Relaxed surfaces of MgGaAu (P-62m)

Miller indices refer to the conventional cell with roughly a = 7.3 Å, c = 3.4 Å. A slab's termination, or an adsorbate's site, needn't be the most stable one. Unless it was free, the lattice is the bulk crystal's, which may come from another functional.

A (11-21) slab (15 Au, 15 Ga and 15 Mg atoms), relaxed in r2SCAN+rVV10 with the first 13 atoms held:
45
Lattice="8.0718 0 0 -1.9275 7.8383 0 0 0 25.484" pbc="T T F"
Au 5.442 0.077 10.881
Au -1.225 5.303 10.881
Au 2.811 3.586 12.122
Ga 1.167 1.489 12.283
Ga 5.397 3.976 12.661
Ga 2.573 6.191 12.661
Mg 5.492 7.006 12.704
Mg 4.086 1.274 13.071
Mg 0.261 4.272 13.071
Au 6.847 1.87 13.362
Au 0.181 7.096 13.362
Au 4.217 5.379 14.603
Ga 2.573 3.282 14.764
Au 6.122 7.81 7.301
Ga 4.548 5.801 7.415
Ga 2.549 0.356 7.628
Ga -0.263 2.56 7.628
Mg 2.7 3.444 7.784
Mg 5.454 0.723 8.005
Mg -0.601 5.468 8.005
Au 5.472 3.542 8.371
Au 2.133 6.159 8.371
Au 1.417 1.808 9.667
Ga 5.938 7.575 9.903
Ga 3.996 2.155 10.129
Ga 1.139 4.395 10.129
Mg 4.09 5.217 10.277
Mg 6.914 2.481 10.583
Mg 0.758 7.306 10.583
Ga 5.908 0.132 15.136
Ga -1.282 5.769 15.136
Mg 0.757 0.965 15.195
Mg 5.499 3.074 15.464
Mg 1.672 6.074 15.464
Au 3.514 1.046 15.845
Au 0.177 3.662 15.845
Au 5.643 7.199 17.148
Ga 4.055 5.173 17.543
Ga 7.406 1.904 17.721
Mg 2.226 2.84 17.68
Ga 0.08 7.646 17.721
Mg 5.016 0.114 17.994
Mg -1.088 4.898 17.994
Au 5.066 2.887 18.092
Au 1.594 5.609 18.092

A (11-21) slab (30 Au, 30 Ga and 30 Mg atoms), relaxed in r2SCAN+rVV10 with the first 32 atoms held:
90
Lattice="8.0718 0 0 3.8549 15.6767 0 0 0 26.7245" pbc="T T F"
Au 4.739 4.252 12.122
Au 6.666 12.09 12.122
Ga 3.094 6.35 12.283
Ga 5.022 14.188 12.283
Mg 7.42 0.832 12.704
Ga 4.5 1.648 12.661
Ga 7.325 3.862 12.661
Mg 9.347 8.67 12.704
Ga 6.427 9.486 12.661
Ga 9.252 11.7 12.661
Mg 2.188 3.566 13.071
Mg 6.014 6.565 13.071
Mg 4.116 11.404 13.071
Mg 7.941 14.403 13.071
Au 2.108 0.743 13.362
Au 8.775 5.968 13.362
Au 4.036 8.581 13.362
Au 10.702 13.807 13.362
Au 6.144 2.459 14.603
Au 8.072 10.297 14.603
Ga 4.5 4.557 14.764
Ga 6.427 12.395 14.764
Ga 0.658 2.069 15.142
Ga 7.833 7.693 15.142
Ga 2.586 9.907 15.142
Ga 9.761 15.531 15.142
Mg 2.681 6.877 15.185
Mg 4.608 14.716 15.185
Mg 3.594 1.773 15.552
Mg 7.42 4.772 15.552
Mg 5.522 9.611 15.552
Mg 9.347 12.61 15.552
Au 11.89 15.643 7.28
Ga 6.473 1.992 7.414
Ga 8.53 9.733 7.636
Ga 3.606 13.071 7.622
Ga 6.403 15.274 7.61
Mg 4.625 4.386 7.784
Ga 1.731 5.056 7.79
Ga 4.677 7.373 7.787
Mg 6.587 12.194 7.812
Mg 1.314 2.251 8.004
Mg 9.291 14.917 7.972
Mg 7.544 7.052 8.058
Mg 3.316 10.17 8.053
Au 4.054 1.658 8.375
Au 7.395 4.253 8.399
Au 6.03 9.493 8.42
Au 9.348 12.112 8.408
Au 3.267 6.127 9.628
Ga 9.737 8.21 9.605
Au 5.27 13.869 9.663
Ga 7.851 0.275 9.888
Ga 3.045 3.481 10.113
Ga 5.887 5.7 10.118
Ga 4.995 11.296 10.143
Ga 7.844 13.527 10.136
Mg 5.983 2.639 10.267
Mg 7.932 10.486 10.329
Mg 2.649 0.557 10.588
Mg 8.814 5.444 10.615
Mg 4.53 8.404 10.621
Mg 10.766 13.243 10.598
Au 0.677 2.595 10.818
Au 7.311 7.806 10.822
Au 9.26 15.625 10.838
Au 2.606 10.421 10.852
Au 2.106 4.176 15.834
Au 5.432 6.801 15.824
Au 4.026 12.031 15.87
Au 7.364 14.63 15.877
Au 7.587 0.631 17.098
Au 9.507 8.458 17.134
Ga 6.04 2.636 17.634
Mg 6.18 12.658 17.646
Mg 4.214 4.967 17.682
Ga 7.945 10.414 17.705
Ga 2.056 0.217 17.767
Ga 9.419 5.918 17.759
Ga 3.917 7.928 17.77
Ga 11.249 13.746 17.783
Mg 0.905 2.906 18.001
Mg 6.972 7.63 17.999
Mg 2.826 10.716 18.006
Mg 8.91 15.517 18.004
Au 3.585 2.225 18.18
Au 7.081 4.903 18.179
Au 5.474 9.93 18.182
Au 8.958 12.715 18.183
Au 5.049 14.193 19.414

A (10-11) slab (12 Au, 12 Ga and 12 Mg atoms), relaxed in r2SCAN+rVV10 with the first 14 atoms held:
36
Lattice="7.3354 0 0 3.6677 7.1904 0 0 0 25.8743" pbc="T T F"
Ga 6.299 0.781 10.977
Au 3.668 0.496 11.128
Mg 4.529 3.156 11.624
Au 7.335 3.156 11.624
Au 3.668 5.816 12.12
Ga 6.299 5.53 12.271
Mg 1.403 1.009 12.762
Ga 2.072 3.945 13.112
Mg 8.739 6.881 13.461
Ga 6.299 2.359 13.953
Au 3.668 2.074 14.104
Mg 4.529 4.734 14.6
Au 7.335 4.734 14.6
Au 7.335 0.203 15.096
Ga 2.175 0.932 7.463
Mg 8.752 3.819 7.7
Ga 9.994 6.444 8.144
Au 7.394 6.228 8.279
Au 7.332 1.605 8.593
Mg 4.617 1.672 8.633
Ga 6.253 3.991 9.022
Au 3.67 4.248 9.185
Mg 5.064 6.574 9.808
Ga 2.094 2.362 10.175
Mg 8.714 5.294 10.565
Ga 6.292 7.095 15.187
Mg 1.409 2.601 15.582
Ga 9.418 5.555 16.123
Mg 5.073 1.217 16.514
Au 3.616 3.574 17.036
Ga 6.178 3.87 17.14
Au 7.276 6.217 17.537
Mg 4.503 6.235 17.568
Au 7.497 1.751 17.807
Ga 2.666 1.337 18.117
Mg 8.708 4.1 18.464

A (30-32) slab (24 Au, 24 Ga and 24 Mg atoms), relaxed in r2SCAN+rVV10:
72
Lattice="7.3354 0 0 0 16.2339 0 0 0 23.949" pbc="T T F"
Ga 6.36 15.925 7.181
Mg 4.47 2.058 7.329
Mg 5.162 13.076 7.323
Au 7.199 2.082 7.401
Ga 6.301 4.529 7.431
Au 3.882 15.527 7.545
Au 3.757 4.768 7.644
Mg 5.222 7.228 7.606
Ga 5.714 10.199 7.551
Mg 1.31 6.115 8.362
Ga 2.618 8.803 8.436
Ga 2.01 3.11 8.47
Mg 0.847 11.277 8.496
Au 3.588 11.2 8.603
Ga 2.548 13.603 8.632
Mg 1.462 0.155 8.665
Au 7.328 13.995 8.734
Au 0.031 8.589 8.757
Au 3.641 1.391 9.918
Ga 6.266 1.679 9.856
Au 3.646 6.74 9.865
Mg 5.077 15.173 9.923
Au 7.316 4.107 9.984
Ga 5.743 12.181 9.969
Mg 4.527 4.043 10.139
Ga 6.328 6.551 10.189
Mg 4.939 9.215 10.266
Ga 2.621 10.873 11.087
Mg 1.538 8.135 11.159
Au 0.009 10.512 11.159
Au 0.038 15.986 11.218
Ga 2.014 5.208 11.263
Au 3.631 13.279 11.255
Mg 0.818 13.238 11.366
Ga 2.645 15.712 11.438
Mg 1.429 2.247 11.471
Mg 5.097 1.168 12.478
Ga 6.313 3.937 12.511
Mg 4.486 6.411 12.583
Au 3.706 3.663 12.731
Au 7.299 6.37 12.694
Ga 5.682 14.441 12.686
Au 3.677 9.137 12.79
Mg 5.205 11.514 12.79
Ga 6.288 8.776 12.862
Mg 1.272 10.434 13.683
Ga 2.66 13.098 13.76
Mg 0.859 15.606 13.81
Au 7.309 2.024 14.031
Mg 1.409 4.476 14.026
Ga 2.075 7.468 13.98
Au 3.648 15.541 13.965
Ga 2.599 1.736 14.093
Au 7.314 12.909 14.084
Au 3.66 5.654 15.215
Au 3.699 11.06 15.192
Mg 5.13 3.26 15.284
Ga 6.215 6.046 15.317
Au 7.255 8.449 15.346
Ga 5.677 0.305 15.479
Mg 4.514 8.372 15.453
Ga 6.286 10.846 15.513
Mg 4.978 13.534 15.587
Mg 1.555 12.421 16.343
Au 0.089 14.881 16.305
Au 0.214 4.122 16.404
Ga 2.046 9.45 16.398
Au 3.531 1.333 16.548
Ga 2.633 15.12 16.518
Mg 0.802 1.358 16.62
Mg 1.495 6.573 16.626
Ga 2.693 3.724 16.768

A (20-21) slab (30 Au, 30 Ga and 30 Mg atoms), relaxed in r2SCAN+rVV10 with the first 28 atoms held:
90
Lattice="9.9596 0 0 4.5568 13.6398 0 0 0 25.8746" pbc="T T F"
Au 10.676 4.229 11.012
Au 7.974 11.049 11.012
Mg 8.902 2.017 11.169
Mg 6.201 8.837 11.169
Ga 6.459 0.33 11.782
Ga 3.758 7.15 11.782
Mg 10.782 6.706 12.395
Mg 8.08 13.526 12.395
Au 0.716 0.284 12.552
Au 7.974 7.104 12.552
Ga 8.738 4.575 12.787
Ga 6.036 11.395 12.787
Au 6.835 2.707 12.937
Mg 5.802 5.317 12.937
Au 4.134 9.527 12.937
Mg 13.06 12.136 12.937
Ga 4.17 2.766 13.087
Ga 11.428 9.586 13.087
Au 2.995 5.131 13.322
Au 10.253 11.951 13.322
Mg 1.221 2.919 13.48
Mg 8.479 9.739 13.48
Ga 8.738 1.232 14.093
Ga 6.036 8.052 14.093
Mg 5.802 0.789 14.706
Mg 3.1 7.609 14.706
Au 2.995 1.186 14.863
Au 10.253 8.006 14.863
Ga 6.423 12.166 7.396
Mg 6.087 4.699 7.91
Mg 13.408 11.598 7.858
Ga 3.95 2.652 8.074
Au 3.354 5.158 8.142
Ga 11.351 9.398 8.066
Au 10.655 11.901 8.104
Au 2.046 0.93 8.222
Ga 9.461 0.91 8.318
Mg 10.963 3.502 8.344
Au 9.368 7.724 8.318
Mg 8.412 10.257 8.285
Ga 6.823 7.734 8.426
Au 8.223 3.126 8.732
Au 5.664 10.057 8.685
Mg 6.525 0.967 8.759
Mg 3.898 7.871 8.769
Ga 11.324 6.301 9.242
Ga 8.591 13.052 9.152
Mg 8.487 5.683 9.95
Mg 5.732 12.626 10.152
Au 5.689 6.178 10.274
Au 12.905 13.006 10.26
Ga 6.365 3.615 10.516
Ga 3.722 10.443 10.46
Au 4.518 1.726 10.56
Au 11.824 8.59 10.635
Mg 3.491 4.383 10.709
Mg 10.747 11.205 10.692
Ga 1.892 1.869 10.756
Ga 9.177 8.68 10.812
Ga 11.013 5.47 15.079
Ga 8.308 12.292 15.11
Mg 8.128 6.214 15.18
Mg 5.423 13.042 15.171
Au 9.157 3.582 15.266
Au 6.475 10.397 15.291
Ga 6.534 3.683 15.364
Ga 3.838 10.483 15.415
Au 5.297 6.02 15.602
Au 12.575 12.88 15.617
Mg 10.819 10.677 15.714
Mg 3.586 3.75 15.93
Ga 1.139 2.253 16.663
Ga 8.41 9.046 16.672
Mg 8.233 1.672 17.137
Au 5.525 2.037 17.144
Mg 5.465 8.469 17.091
Au 12.633 8.879 17.196
Mg 3.286 0.429 17.526
Ga 3.409 6.391 17.457
Au 1.566 4.646 17.579
Mg 10.48 7.166 17.585
Au 8.817 11.479 17.63
Ga 10.714 13.205 17.566
Au 0.469 0.041 17.748
Ga 8.94 4.534 17.824
Au 7.701 6.822 17.757
Ga 6.249 11.417 17.812
Mg 5.989 4.653 17.976
Mg 13.229 11.53 18.018
Ga 10.679 9.97 18.499
